Relaxed structures: amorphous SiO2/HfO2 with an oxide layer of 75% B and 25% Th

Each slab has the added oxide between SiO2 below and HfO2 above. Learned potentials melted, quenched and relaxed it. DFT then relaxed only its middle, for up to 12 steps.

A slab (B6Hf24O109Si24Th2), relaxed in r2SCAN:
165
Lattice="10.5 0 0 0 10.5 0 0 0 29" pbc="T T F"
O 1.267 0.123 5.253
O 6.557 0.323 5.447
O 2.345 2.781 5.425
O 0.49 7.967 5.357
O 9.202 10.196 5.494
O 3.813 0.568 5.565
O 9.549 5.747 5.746
Si 0.176 9.542 5.825
Si 2.338 1.19 5.883
O 1.743 5.409 5.91
O 5.148 8.707 5.854
O 7.135 4.186 6.071
O 4.388 4.452 6.138
Si 0.481 6.482 6.143
Si 5.132 10.328 6.11
O 7.004 6.656 6.167
Si 2.765 4.144 6.28
Si 8.097 5.47 6.447
Si 7.849 10.387 6.378
Si 6.256 7.944 6.785
Si 5.749 4.013 6.962
O 7.51 8.94 7.049
O 0.181 9.492 7.439
O 1.971 1.234 7.466
O 5.652 2.505 7.516
O 7.8 0.941 7.64
O 5.297 0.058 7.736
O 0.517 6.892 7.717
O 2.685 3.723 7.85
O 8.501 5.274 8.022
O 5.387 7.601 8.116
Si 6.307 1.23 8.287
O 5.978 4.854 8.352
Si 0.326 8.301 8.508
Si 2.272 2.344 8.596
Si 7.332 5.206 9.2
O 0.793 2.685 9.28
O 1.719 8.079 9.388
O 9.772 8.832 9.64
Si 5.37 7.237 9.661
O 3.941 6.457 9.808
O 6.428 1.302 9.875
O 2.822 1.648 9.97
O 6.813 6.548 9.966
Si 2.477 6.998 10.328
O 7.753 4.234 10.408
Si 1.273 1.911 10.628
O 1.665 5.631 10.706
O 5.276 8.418 10.793
O 0.362 0.61 10.876
Si 9.823 9.821 10.96
O 8.324 10.431 11.197
Si 7.056 0.945 11.347
O 2.838 7.85 11.669
O 1.536 3.023 11.788
Si 7.524 3.918 12.004
Si 1.849 4.64 11.989
O 7.525 2.308 12.068
Si 4.365 8.147 12.105
O 10.385 8.865 12.135
O 5.862 0.353 12.242
O 6.101 4.551 12.527
O 3.409 4.692 12.452
O 8.756 4.453 12.89
B 4.736 0.268 13.015
O 4.854 6.863 12.981
O 0.825 5.117 13.136
Si 4.774 5.231 13.155
O 4.306 9.386 13.159
O 1.397 0.027 13.504
O 4.031 1.201 13.637
Si 0.544 9.148 13.606
Si 10.082 4.289 13.833
O 0.102 2.791 14.009
O 1.545 8.074 14.278
O 9.716 9.357 14.534
Th 1.958 1.736 14.633
O 4.588 4.986 14.737
O 9.825 5.028 15.277
Th 3.447 8.424 15.373
O 5.633 8.502 15.614
B 9.483 10.199 15.561
B 3.657 4.934 15.756
O 0.02 0.584 15.917
O 3.128 3.719 16.111
O 8.319 10.17 16.244
O 8.29 3.474 16.274
B 9.156 4.514 16.328
O 7.366 6.958 16.343
O 2.844 10.367 16.304
O 3.315 6.131 16.387
B 6.526 7.993 16.453
O 0.769 2.696 16.686
B 0.118 1.472 17.029
O 9.273 5.084 17.652
O 9.354 1.498 17.853
O 3.874 8.341 17.895
O 6.558 8.539 17.861
Hf 2.363 3.173 17.983
O 1.105 0.97 18.081
O 6.729 1.372 18.119
O 1.358 5.01 18.101
O 9.112 8.369 18.141
Hf 7.835 3.097 18.164
O 6.749 4.866 18.195
Hf 7.976 6.648 18.249
O 1.439 8.306 18.153
Hf 8.028 10.146 18.187
Hf 2.657 10.083 18.334
Hf 2.698 6.56 18.427
O 3.687 1.67 18.523
O 3.772 4.517 18.673
Hf 5.262 8.409 19.518
Hf 5.343 1.249 19.6
Hf 0.01 4.897 19.563
Hf 5.395 5.003 19.637
Hf 0.02 8.37 19.597
Hf 10.453 1.392 19.694
O 9.23 3.223 19.684
O 9.393 6.543 19.801
O 4.163 6.711 19.82
O 4.123 10.055 19.782
O 9.341 10.21 19.781
O 1.351 3.079 19.95
O 6.277 3.101 20.034
O 6.676 6.752 19.961
O 6.633 10.079 20
O 1.401 6.605 20.097
O 1.379 10.112 20.107
O 0.214 1.375 21.721
O 5.46 1.381 21.726
O 0.206 4.879 21.724
O 5.458 4.875 21.711
O 0.207 8.369 21.726
O 5.461 8.37 21.719
O 2.738 1.373 21.919
O 7.987 1.377 21.914
O 2.732 4.874 21.913
O 7.985 4.877 21.923
O 2.735 8.373 21.914
O 7.986 8.378 21.927
Hf 1.622 3.124 22.204
Hf 6.871 3.127 22.204
Hf 1.617 6.624 22.208
Hf 6.873 6.626 22.204
Hf 1.623 10.123 22.205
Hf 6.874 10.127 22.21
Hf 4.207 1.374 23.309
Hf 9.458 1.377 23.303
Hf 4.208 4.874 23.296
Hf 9.456 4.876 23.312
Hf 4.207 8.371 23.302
Hf 9.459 8.375 23.313
O 0.251 3.127 23.676
O 3.06 3.125 23.73
O 5.501 3.131 23.677
O 8.309 3.124 23.733
O 0.25 6.626 23.686
O 3.059 6.624 23.729
O 5.5 6.621 23.672
O 8.308 6.627 23.738
O 0.251 10.126 23.676
O 3.06 10.122 23.733
O 5.5 10.123 23.677
O 8.311 10.133 23.738

A slab (B6Hf24O109Si24Th2), relaxed in r2SCAN:
165
Lattice="10.5 0 0 0 10.5 0 0 0 29" pbc="T T F"
O 7.506 3.908 5.186
O 5.923 6.235 5.376
O 10.264 2.8 5.464
Si 6.281 4.722 5.948
Si 8.931 3.667 5.973
O 4.933 3.802 6.02
O 3.517 6.931 6.005
O 5.306 8.948 6.018
O 1.143 0.468 6.094
O 2.437 2.69 6.1
Si 5.055 7.336 6.242
O 4.754 1.205 6.312
O 9.44 5.187 6.282
Si 0.943 2.064 6.379
O 1.452 8.335 6.5
Si 3.985 2.627 6.649
O 1.377 5.684 6.825
Si 2.263 7.018 7.008
Si 4.836 10.209 6.977
Si 1.723 9.815 7.079
O 8.547 2.899 7.355
O 6.855 5.044 7.437
O 3.308 9.922 7.404
Si 10.419 5.594 7.504
O 5.298 7.05 7.829
O 0.447 2.175 7.949
O 3.798 2.827 8.253
O 10.167 6.987 8.28
O 5.816 10.239 8.282
Si 6.586 6.3 8.421
Si 9.658 3 8.534
O 7.691 7.498 8.486
O 1.031 9.946 8.501
O 2.628 7.058 8.589
O 10.247 4.505 8.686
Si 9.024 7.253 9.398
Si 5.976 0.226 9.819
O 2.357 1.358 9.758
Si 3.668 2.273 9.779
O 6.338 5.688 9.91
Si 1.775 10.397 9.859
O 7.443 0.841 10.048
O 5.031 1.492 10.021
O 9.481 2.35 9.968
Si 2.58 7.701 10.069
O 2.954 9.29 10.091
O 8.827 5.92 10.327
O 9.308 8.506 10.36
Si 8.167 2.047 10.84
O 7.426 3.503 10.824
O 3.737 6.843 10.78
Si 7.524 5.127 10.877
O 1.172 7.688 10.95
O 5.62 9.67 11.012
O 0.682 10.291 11.041
O 3.526 3.044 11.233
Si 0.038 8.821 11.382
O 8.556 1.52 12.299
O 3.765 0.59 12.352
O 7.45 5.498 12.449
Si 3.978 6.831 12.361
Si 4.806 9.82 12.431
Si 3.796 2.205 12.632
O 5.207 5.922 12.8
O 4.082 8.397 12.819
O 10.007 9.088 12.883
O 2.703 6.071 12.977
O 5.244 2.641 13.237
B 6.334 5.32 13.205
Hf 9.498 0.435 13.601
O 5.784 10.166 13.655
O 2.712 2.523 13.78
O 1.03 4.426 14.15
O 0.282 1.751 14.261
B 5.955 3.148 14.292
O 6.399 4.446 14.28
Si 2.223 5.49 14.388
Si 1.356 2.88 14.609
O 8.18 0.438 14.972
O 1.805 6.92 15.122
O 5.71 7.188 15.141
O 3.44 4.958 15.331
Hf 6.292 0.264 15.439
O 6.285 2.417 15.406
O 9.999 6.724 15.503
B 0.599 7.511 15.512
B 6.883 7.468 15.727
O 0.69 8.764 15.998
O 7.157 8.792 16.038
O 3.981 9.823 16.099
O 1.525 3.065 16.232
O 7.707 6.433 16.183
O 3.742 1.648 16.431
Th 3.946 7.5 16.407
B 3.28 0.388 16.631
B 9.099 6.628 16.573
Hf 3.639 3.674 17.044
Th 7.28 3.89 17.384
O 2.128 0.192 17.484
O 6.329 0.288 17.511
O 9.295 2.766 17.509
O 5.269 5.357 17.484
O 9.419 5.4 17.474
O 9.185 7.766 17.541
O 2.13 5.288 17.618
Hf 0.551 3.816 17.947
O 9.275 10.273 17.899
Hf 0.573 9.146 17.967
O 5.29 2.89 18.094
O 2.5 8.013 18.106
O 5.495 8.038 18.077
Hf 7.51 9.119 18.087
O 2.573 3.052 18.608
Hf 9.18 1.37 19.146
Hf 5.81 1.276 19.194
O 7.489 2.473 19.241
Hf 2.079 6.432 19.248
Hf 5.772 6.43 19.206
Hf 2.172 1.233 19.295
Hf 9.208 6.53 19.262
O 0.386 2.416 19.408
O 0.373 7.704 19.409
O 7.439 5.183 19.471
O 7.553 7.7 19.527
O 3.997 0.405 19.7
O 0.403 5.146 19.672
O 0.605 10.425 19.689
O 3.94 5.71 19.769
O 7.429 10.457 19.751
O 2.214 1.196 21.382
O 5.715 1.2 21.382
O 9.215 1.196 21.384
O 2.213 6.444 21.366
O 5.711 6.448 21.366
O 9.217 6.444 21.369
O 2.214 3.914 21.567
O 5.716 3.919 21.569
O 9.218 3.915 21.565
O 2.213 9.169 21.574
O 5.715 9.173 21.577
O 9.213 9.169 21.573
Hf 0.466 5.031 21.848
Hf 3.964 5.03 21.848
Hf 7.468 5.031 21.846
Hf 0.464 10.283 21.865
Hf 3.964 10.283 21.864
Hf 7.465 10.285 21.867
Hf 2.215 2.446 22.965
Hf 5.716 2.449 22.964
Hf 9.217 2.449 22.964
Hf 2.213 7.69 22.955
Hf 5.714 7.691 22.955
Hf 9.214 7.692 22.957
O 0.468 1.149 23.341
O 3.966 1.149 23.34
O 7.466 1.151 23.341
O 0.467 6.395 23.325
O 3.963 6.394 23.323
O 7.463 6.396 23.319
O 0.465 3.593 23.383
O 3.964 3.592 23.381
O 7.468 3.594 23.379
O 0.462 8.837 23.387
O 3.962 8.835 23.385
O 7.465 8.837 23.388

A slab (B6Hf24O109Si24Th2), relaxed in r2SCAN:
165
Lattice="10.5 0 0 0 10.5 0 0 0 29" pbc="T T F"
O 0.204 5.249 5.288
O 2.096 7.242 5.421
O 9.776 2.42 5.543
O 10 7.893 5.644
O 7.37 8.236 5.627
O 7.091 1.838 5.689
O 4.869 7.239 5.757
O 8.949 10.359 5.752
Si 0.604 6.722 5.909
Si 10.411 3.842 6.125
Si 8.625 1.405 6.175
Si 8.78 8.806 6.225
O 4.255 3.054 6.293
Si 3.409 7.758 6.266
O 3.461 9.398 6.291
Si 6.324 7.329 6.479
Si 5.748 2.313 6.576
O 1.421 3.504 6.708
O 7.015 5.874 6.668
O 9.135 4.276 7.038
O 5.224 0.851 7.097
Si 2.862 2.906 7.215
Si 3.783 0.12 7.322
O 2.651 1.291 7.284
O 6.499 3.457 7.448
Si 7.624 4.631 7.492
O 0.657 6.54 7.526
O 3.221 7.095 7.744
O 8.755 1.414 7.818
O 6.136 8.044 7.943
O 8.639 8.682 7.874
Si 1.826 6.92 8.568
O 3.176 3.6 8.673
Si 7.291 8.768 8.833
O 3.758 9.966 8.783
O 7.843 4.937 9.056
O 7.026 10.352 9.081
Si 8.148 1.034 9.25
O 2.191 5.725 9.62
O 1.989 8.237 9.587
Si 2.004 4.118 9.731
O 7.536 2.38 9.871
O 0.334 4.187 9.863
Si 3.484 8.897 9.955
O 4.666 7.797 10.112
O 9.368 0.499 10.153
O 7.096 7.989 10.249
Si 7.532 3.926 10.33
B 5.872 7.436 10.643
O 2.289 3.02 10.887
O 6.179 3.999 11.218
Si 10.221 4.736 11.305
O 8.669 4.348 11.379
O 3.62 9.69 11.375
O 5.907 6.455 11.568
Si 9.634 0.425 11.749
O 10.441 6.305 11.667
O 0.497 1.258 12.061
O 9.874 9.377 12.132
Si 1.389 2.593 12.183
Si 5.633 5.069 12.308
O 8.288 1.092 12.427
O 0.408 3.846 12.47
O 4.101 4.621 12.61
O 5.54 0.601 12.668
Si 4.551 9.791 12.721
Hf 10.382 7.723 13.013
O 5.497 8.544 13.113
O 2.511 2.536 13.339
Si 6.951 1.03 13.364
Si 3.242 3.92 13.8
O 6.293 5.218 13.809
O 1.676 8.091 13.932
O 3.408 9.789 13.907
O 8.576 7.484 13.968
O 6.745 2.357 14.248
O 2.165 4.958 14.344
B 2.935 8.565 14.279
O 7.369 10.297 14.393
O 10.175 10.383 14.702
O 10.438 6.523 14.915
O 4.181 3.375 15.035
B 9.094 6.711 15.031
O 3.615 7.64 15.049
Th 6.275 7.701 15.035
B 10.369 1.08 15.443
Hf 6.151 3.886 15.385
Si 8.662 10.303 15.354
O 0.969 1.756 15.603
Hf 1.955 6.507 15.603
O 9.052 1.29 16.04
O 8.232 6.295 15.963
O 8.443 9.065 16.319
O 5.502 9.297 16.276
O 5.492 5.758 16.386
O 7.747 3.869 16.625
O 3.171 5.295 16.736
Th 2.679 2.481 16.844
B 5.447 10.423 17.001
B 4.386 5.576 17.22
O 4.266 0.532 17.337
O 1.428 7.441 17.295
O 5.528 3.192 17.435
O 6.658 0.431 17.493
O 1.156 3.743 17.613
Hf 8.001 5.536 17.948
O 7.041 7.478 17.914
O 1.798 0.575 18.043
Hf 7.643 2.278 17.966
Hf 7.976 9.378 18.295
O 4.555 5.639 18.606
O 9.75 6.082 18.608
O 8.91 0.8 18.66
O 8.839 3.702 18.825
O 4.239 8.804 19.013
O 9.78 8.944 19.005
Hf 0.718 7.437 19.077
Hf 3.404 0.073 19.172
Hf 0.244 0.374 19.342
O 3.685 2.236 19.297
Hf 0.25 4.11 19.281
Hf 5.085 3.609 19.374
Hf 5.602 7.423 19.351
O 6.643 2.401 19.719
O 6.816 5.584 19.716
O 1.484 5.688 19.835
O 1.687 9.322 19.831
O 0.923 2.214 19.868
O 6.81 9.051 19.86
O 0.211 0.425 21.447
O 5.46 0.424 21.448
O 0.211 3.923 21.444
O 5.46 3.924 21.449
O 0.21 7.43 21.446
O 5.461 7.423 21.445
O 2.739 0.428 21.641
O 7.989 0.422 21.646
O 2.739 3.927 21.643
O 7.987 3.921 21.643
O 2.738 7.429 21.638
O 7.988 7.425 21.644
Hf 1.625 2.177 21.929
Hf 6.873 2.171 21.933
Hf 1.625 5.679 21.926
Hf 6.874 5.673 21.931
Hf 1.622 9.179 21.927
Hf 6.874 9.174 21.932
Hf 4.208 0.425 23.032
Hf 9.462 0.423 23.034
Hf 4.21 3.926 23.034
Hf 9.461 3.922 23.03
Hf 4.208 7.427 23.029
Hf 9.461 7.426 23.032
O 0.256 2.177 23.402
O 5.505 2.174 23.406
O 0.257 5.678 23.399
O 5.507 5.678 23.405
O 0.252 9.179 23.402
O 5.499 9.174 23.4
O 3.063 2.178 23.458
O 8.314 2.174 23.46
O 3.064 5.679 23.453
O 8.316 5.673 23.455
O 3.058 9.178 23.457
O 8.309 9.174 23.465

A slab (B6Hf24O109Si24Th2), relaxed in r2SCAN:
165
Lattice="10.5 0 0 0 10.5 0 0 0 29" pbc="T T F"
O 7.592 0.254 5.264
O 5.003 0.852 5.255
O 8.409 8.034 5.27
O 2.281 0.068 5.541
O 10.147 10.115 5.49
O 7.334 5.437 5.642
O 4.732 4.597 5.705
O 6.743 2.852 5.81
Si 8.635 9.6 5.792
Si 6.46 1.243 5.925
O 3.147 2.494 6.008
O 2.041 4.934 5.978
Si 3.574 0.929 6.053
O 9.927 5.965 6.075
Si 8.407 6.592 6.1
Si 6.264 4.363 6.26
Si 3.355 4.049 6.393
Si 0.918 10.482 6.439
Si 0.693 5.272 6.846
O 0.814 1.424 7.162
O 8.428 9.501 7.401
O 3.861 0.274 7.529
O 6.341 0.931 7.517
O 0.218 3.897 7.511
O 7.872 6.981 7.592
O 0.94 9.397 7.643
O 5.873 8.886 7.708
O 6.105 4.55 7.892
O 3.555 4.084 8.019
O 1.153 6.205 8.073
Si 7.405 8.448 8.097
Si 5.293 10.36 8.17
Si 0.314 2.493 8.252
O 9.287 2.164 8.645
Si 4.897 4.13 8.932
Si 0.52 9.451 9.223
O 1.225 2.486 9.618
Si 1.004 6.572 9.597
O 9.717 10.33 9.646
O 5.36 2.784 9.691
O 0.193 7.958 9.73
O 7.466 8.363 9.711
O 5.179 10.406 9.762
Si 9.035 1.271 9.976
O 1.825 10.001 10.018
O 4.548 5.11 10.163
O 0.104 5.374 10.199
O 2.478 6.758 10.249
O 7.496 1.434 10.356
O 4.986 7.599 10.381
Si 3.947 6.446 10.814
Si 6.33 2.413 10.947
Si 6.499 7.887 10.921
Si 0.869 2.328 11.217
O 9.825 1.856 11.266
Si 5.208 10.359 11.384
O 7.057 6.534 11.608
Si 2.178 10.181 11.585
O 6.794 3.778 11.694
Si 0.047 5.068 11.781
O 5.541 1.361 11.915
O 6.277 9.213 11.867
O 3.735 9.946 11.915
O 1.792 1.221 11.97
O 0.952 3.732 12.023
O 9.035 4.931 12.257
Si 7.429 5.131 12.397
O 0.839 6.33 12.396
O 3.929 6.346 12.445
O 1.348 9.048 12.395
Si 1.091 7.691 13.207
B 3.589 6.597 13.734
O 6.983 5.336 13.925
O 2.447 7.351 14.095
O 10.297 7.891 14.123
O 4.236 6.152 14.847
O 3.844 2.631 14.859
O 9.923 5.602 14.877
B 9.714 6.953 14.939
O 10.413 3.273 15.042
B 0.295 4.558 15.1
O 1.619 4.819 15.432
O 0.885 0.094 15.516
B 4.682 3.215 15.568
O 8.714 7.394 15.762
Th 1.626 2.081 15.888
Th 6.537 6.209 15.95
Hf 2.649 6.314 16.336
O 5.396 3.826 16.429
O 6.152 8.329 16.5
O 0.842 7.409 16.602
O 3.017 0.384 16.818
O 3.288 8.142 16.928
Hf 1.617 9.377 16.896
O 5.933 0.175 16.989
B 6.584 9.489 17.062
O 4.724 6.085 17.587
Hf 9.511 7.607 17.715
O 10.24 9.51 17.816
O 7.955 6.197 17.865
O 0.578 1.932 17.978
O 3.097 2.637 17.988
O 7.713 9.357 17.959
O 2.462 5.328 18.077
Hf 4.409 0.729 18.176
O 8.296 2.135 18.206
Hf 4.355 4.182 18.53
Hf 9.607 0.721 18.636
Hf 4.243 7.832 18.739
O 2.212 9.374 18.945
O 5.399 2.237 18.993
O 0.062 6.689 19.085
O 5.115 9.639 19.245
O 6.133 4.487 19.414
Hf 1.766 2.496 19.674
Hf 7.232 2.629 19.734
O 6.001 7.359 19.701
Hf 1.554 5.735 19.849
Hf 7.509 5.887 19.793
B 1.959 10.363 19.834
Hf 7.015 9.146 19.893
O 0.741 0.539 20.036
O 0.643 4.004 20.009
O 3.082 0.713 20.13
O 8.219 0.538 20.227
O 3.268 4.061 20.234
O 3.158 7.183 20.19
O 8.449 7.75 20.217
O 8.445 4.151 20.324
O 1.985 2.356 21.912
O 7.234 2.359 21.923
O 1.983 5.86 21.916
O 7.23 5.862 21.929
O 1.981 9.351 21.912
O 7.228 9.355 21.925
O 4.514 2.355 22.113
O 9.761 2.357 22.117
O 4.513 5.856 22.11
O 9.759 5.857 22.117
O 4.51 9.353 22.118
O 9.757 9.353 22.121
Hf 3.401 0.604 22.395
Hf 8.649 0.605 22.407
Hf 3.399 4.105 22.395
Hf 8.647 4.106 22.41
Hf 3.396 7.603 22.398
Hf 8.643 7.605 22.411
Hf 0.739 2.353 23.5
Hf 5.984 2.354 23.507
Hf 0.733 5.854 23.503
Hf 5.978 5.854 23.51
Hf 0.737 9.351 23.502
Hf 5.982 9.353 23.51
O 2.032 0.602 23.866
O 4.837 0.606 23.929
O 7.279 0.607 23.878
O 10.092 0.605 23.929
O 2.032 4.101 23.869
O 4.835 4.107 23.926
O 7.278 4.102 23.884
O 10.091 4.107 23.931
O 2.032 7.607 23.876
O 4.835 7.601 23.929
O 7.278 7.609 23.889
O 10.09 7.602 23.933

A slab (B6Hf24O109Si24Th2), relaxed in r2SCAN:
165
Lattice="10.5 0 0 0 10.5 0 0 0 29" pbc="T T F"
O 1.678 7.81 5.158
O 2.26 10.498 5.391
O 1.025 2.388 5.6
O 9.948 6.637 5.623
O 1.518 5.007 5.656
O 4.038 8.484 5.81
O 7.526 5.428 5.929
Si 1.042 6.544 5.939
Si 2.509 8.99 5.916
Si 2.102 1.363 6.266
O 3.497 2.172 6.256
O 5.747 3.474 6.33
O 9.637 4.157 6.349
O 5.216 6.1 6.29
O 5.687 0.768 6.416
Si 0.705 3.779 6.375
Si 9.001 5.64 6.477
Si 6.244 4.941 6.776
Si 4.938 7.596 6.818
Si 4.978 2.168 6.87
O 6.199 8.6 7.09
O 1.365 6.654 7.538
O 2.074 9.091 7.468
Si 6.011 10.142 7.557
O 1.629 1.094 7.814
O 0.963 3.523 7.978
O 8.922 6.267 7.969
O 7.383 0.137 8.225
O 4.189 7.248 8.186
O 9.574 1.588 8.274
O 6.573 4.87 8.383
O 4.911 2.234 8.513
Si 1.471 7.997 8.464
Si 0.591 2.062 8.618
O 4.709 10.22 8.583
O 10.448 8.305 8.891
Si 8.236 1.189 9.093
O 7.305 2.495 9.238
Si 9.498 7.03 9.291
Si 4.646 0.99 9.577
Si 7.032 4.014 9.667
Si 3.837 7.254 9.732
O 2.339 7.835 9.812
O 1.052 2.213 10.146
O 8.243 7.661 10.12
O 8.449 4.5 10.171
O 3.866 5.787 10.41
O 10.309 6.085 10.368
O 8.584 0.658 10.547
O 4.936 8.16 10.478
O 3.425 0.704 10.679
O 5.742 0.881 10.836
O 5.984 4.298 10.879
Si 9.475 5.003 11.295
B 8.262 8.383 11.27
Si 4.831 5.202 11.561
Si 0.745 2.379 11.726
O 10.268 3.687 11.822
O 9.347 9.073 11.771
Si 9.27 0.193 11.914
Si 4.541 0.458 11.905
Si 5.553 8.139 11.966
O 7.112 8.497 11.991
O 0.205 0.877 12.077
O 5.384 6.536 12.427
O 4.002 4.212 12.52
O 8.707 5.681 12.529
O 4.804 9.481 12.617
O 1.804 2.655 12.914
O 4.293 1.478 13.117
O 8.439 0.741 13.201
Si 4.26 3.034 13.604
O 5.832 3.293 14.034
B 8.972 1.126 14.415
Th 7.715 6.189 14.459
O 9.939 2.045 14.628
O 6.544 7.987 14.563
Hf 1.196 3.069 14.808
O 3.371 3.253 14.96
O 0.779 4.938 15.044
O 9.694 6.709 15.093
B 0.492 6.296 15.203
B 6.067 3.232 15.387
O 3.427 9.586 15.408
O 8.387 0.421 15.478
O 1.438 7.231 15.475
O 6.78 4.322 15.822
Th 5.578 9.484 15.772
O 5.548 2.279 16.204
Hf 1.973 8.878 16.455
O 1.751 2.236 16.582
O 0.302 10.157 16.596
Si 9.205 10.346 16.779
O 7.687 6.094 16.913
O 5.014 7.825 17.061
O 8.47 8.963 17.118
Hf 3.7 2.847 17.181
B 6.983 4.87 17.189
O 3.031 4.638 17.82
O 6.021 10.424 17.85
O 9.134 1.046 17.911
O 5.706 5.19 17.884
O 2.435 10.296 17.95
O 7.652 3.831 18.01
O 2.393 7.703 18.075
Hf 0.952 1.208 18.34
Hf 4.116 6.603 18.293
Hf 8.495 7.336 18.277
O 9.788 5.567 18.425
Hf 7.086 1.531 18.56
O 5.286 2.581 18.744
O 2.742 2.263 18.901
B 0.13 6.349 19.198
O 10.383 7.669 19.173
O 0.397 3.034 19.311
O 7.033 7.848 19.358
Hf 9.103 3.975 19.648
Hf 2.273 4.022 19.671
Hf 6.043 4.191 19.681
Hf 2.562 9.261 19.674
Hf 5.825 9.355 19.666
O 4.242 7.918 19.793
O 0.935 0.137 20.009
O 7.285 0.24 20.055
O 7.609 2.742 20.136
O 4.132 5.134 20.072
O 7.695 5.407 20.144
O 0.95 5.628 20.059
O 4.093 10.467 20.13
O 2.395 4.184 21.776
O 5.897 4.184 21.778
O 9.397 4.186 21.78
O 2.397 9.434 21.765
O 5.894 9.437 21.766
O 9.397 9.44 21.764
O 2.396 1.46 21.96
O 5.896 1.461 21.963
O 9.396 1.465 21.961
O 2.397 6.708 21.971
O 5.897 6.709 21.969
O 9.397 6.711 21.96
Hf 0.645 0.346 22.247
Hf 4.145 0.344 22.246
Hf 7.646 0.347 22.246
Hf 0.645 5.594 22.26
Hf 4.146 5.594 22.261
Hf 7.647 5.593 22.262
Hf 9.397 8.181 23.347
Hf 2.396 2.926 23.356
Hf 5.896 2.926 23.358
Hf 9.396 2.927 23.36
Hf 2.397 8.183 23.352
Hf 5.897 8.183 23.352
O 0.647 4.22 23.732
O 4.145 4.22 23.731
O 7.645 4.219 23.734
O 0.645 9.472 23.718
O 4.144 9.473 23.719
O 7.643 9.473 23.715
O 0.646 1.777 23.778
O 4.144 1.778 23.776
O 7.646 1.778 23.78
O 0.642 7.032 23.782
O 4.147 7.033 23.785
O 7.65 7.034 23.782

A slab (B6Hf24O109Si24Th2), relaxed in r2SCAN:
165
Lattice="10.5 0 0 0 10.5 0 0 0 29" pbc="T T F"
O 0.426 2.668 5.204
O 3.056 2.138 5.327
O 5.72 2.302 5.269
O 8.345 2.953 5.357
O 6.562 4.777 5.835
Si 6.883 3.196 5.965
Si 4.426 1.811 6.117
Si 9.728 3.36 6.065
Si 1.737 2.535 6.16
O 10.031 4.957 6.19
O 4.343 6.039 6.159
O 3.531 8.483 6.238
O 1.696 6.511 6.338
O 4.562 0.267 6.494
Si 3.181 6.99 6.739
O 1.871 3.975 6.929
Si 5.746 5.693 6.884
Si 0.891 5.282 7.03
O 1.403 1.349 7.236
O 6.633 6.939 7.372
Si 4.098 9.515 7.36
O 4.299 2.592 7.541
O 6.863 2.815 7.559
O 9.836 2.84 7.619
O 9.449 0.381 8.094
Si 0.095 1.511 8.192
O 5.412 4.876 8.245
O 5.341 8.984 8.25
Si 5.512 3.273 8.36
O 3.284 7.019 8.374
O 7.892 8.933 8.421
O 2.936 9.624 8.512
O 0.522 5.616 8.569
Si 6.588 8.017 8.576
Si 8.404 10.287 9.166
O 7.223 0.868 9.388
Si 2.78 8.229 9.389
O 0.596 1.747 9.694
O 1.244 7.819 9.715
O 5.468 2.805 9.876
O 6.349 7.201 9.933
Si 0.81 6.276 9.995
Si 6.447 1.685 10.523
O 8.983 10.08 10.656
O 3.528 8.229 10.82
O 1.92 5.479 10.88
O 9.943 6.235 10.873
O 2.795 0.943 10.976
Si 1.317 1.606 11.127
O 5.487 0.637 11.256
O 7.386 2.58 11.492
Si 6.622 6.872 11.482
O 6.982 5.298 11.731
O 1.378 3.073 11.8
O 7.951 7.715 11.842
O 0.439 0.611 12.028
Si 4.049 0.726 11.985
Si 9.473 7.249 12.027
O 10.468 8.515 12.061
Si 9.784 10.004 12.073
Si 1.965 4.523 12.197
O 5.436 7.474 12.389
Si 3.995 8.255 12.385
Si 7.074 3.85 12.473
O 3.492 4.342 12.71
O 4 9.84 12.803
O 4.023 2.018 12.939
B 4.378 3.332 12.961
O 5.673 3.649 13.229
O 1.132 5.23 13.402
O 8.286 3.749 13.533
O 9.441 6.642 13.537
O 8.929 10.013 13.451
O 3.162 7.604 13.591
O 10.207 2.4 13.965
B 9.009 2.922 14.33
Si 0.215 6.081 14.419
O 1.712 1.165 14.524
B 0.785 2.126 14.775
O 0.694 7.468 15.136
Th 8.954 8.78 15.31
B 2.817 1.164 15.404
O 10.015 5.198 15.547
O 3.512 2.324 15.57
O 8.591 2.607 15.632
Th 2.97 7.718 15.799
O 0.959 2.921 15.884
O 2.699 5.583 15.949
O 6.587 8.808 15.875
O 3.066 0.019 16.143
B 7.213 2.413 16.091
O 6.469 3.534 16.114
B 6.426 7.455 16.112
O 7.549 6.651 16.249
O 5.248 6.758 16.326
O 10.072 10.201 16.424
O 6.886 1.181 16.551
Hf 2.839 3.791 16.728
Hf 9.998 3.933 17.012
Hf 6.401 5.144 17.3
O 1.731 8.712 17.716
O 4.593 4.229 17.85
O 4.63 9.006 17.851
O 8.253 9.022 17.855
Hf 6.428 10.234 17.945
O 1.208 4.205 18.006
O 8.2 4.29 17.968
O 9.9 2.152 18.149
O 2.884 2.104 18.176
Hf 2.996 10.452 18.219
Hf 9.786 0.063 18.32
O 4.947 0.889 18.809
O 7.928 0.866 19.008
O 6.485 6.574 18.954
O 10.02 6.755 18.99
O 1.156 0.603 19.056
O 3.045 6.685 19.157
Hf 4.579 2.816 19.348
Hf 1.215 2.658 19.408
Hf 8.264 2.808 19.443
Hf 1.323 7.672 19.363
Hf 4.729 7.724 19.427
Hf 8.311 7.694 19.389
O 6.424 3.584 19.85
O 6.468 9.051 19.844
O 9.932 9.146 19.886
O 3.035 9.178 19.94
O 2.916 3.683 20.042
O 9.982 3.696 20.032
O 1.217 2.596 21.563
O 4.719 2.596 21.559
O 8.227 2.594 21.563
O 1.216 7.848 21.552
O 4.718 7.849 21.553
O 8.222 7.843 21.555
O 1.216 10.375 21.747
O 4.721 10.375 21.749
O 8.22 10.371 21.744
O 1.215 5.122 21.755
O 4.716 5.121 21.756
O 8.219 5.121 21.755
Hf 2.964 4.007 22.045
Hf 6.467 4.009 22.047
Hf 9.967 4.004 22.05
Hf 2.966 9.26 22.033
Hf 6.469 9.258 22.036
Hf 9.968 9.254 22.032
Hf 1.216 1.339 23.142
Hf 4.72 1.343 23.142
Hf 8.22 1.337 23.142
Hf 1.215 6.596 23.139
Hf 4.715 6.597 23.139
Hf 8.218 6.594 23.141
O 2.969 2.634 23.517
O 6.467 2.635 23.516
O 9.968 2.631 23.524
O 2.964 7.888 23.505
O 6.463 7.889 23.511
O 9.967 7.886 23.511
O 2.967 0.193 23.561
O 6.472 0.193 23.565
O 9.966 0.188 23.562
O 2.964 5.447 23.569
O 6.467 5.449 23.569
O 9.965 5.445 23.572
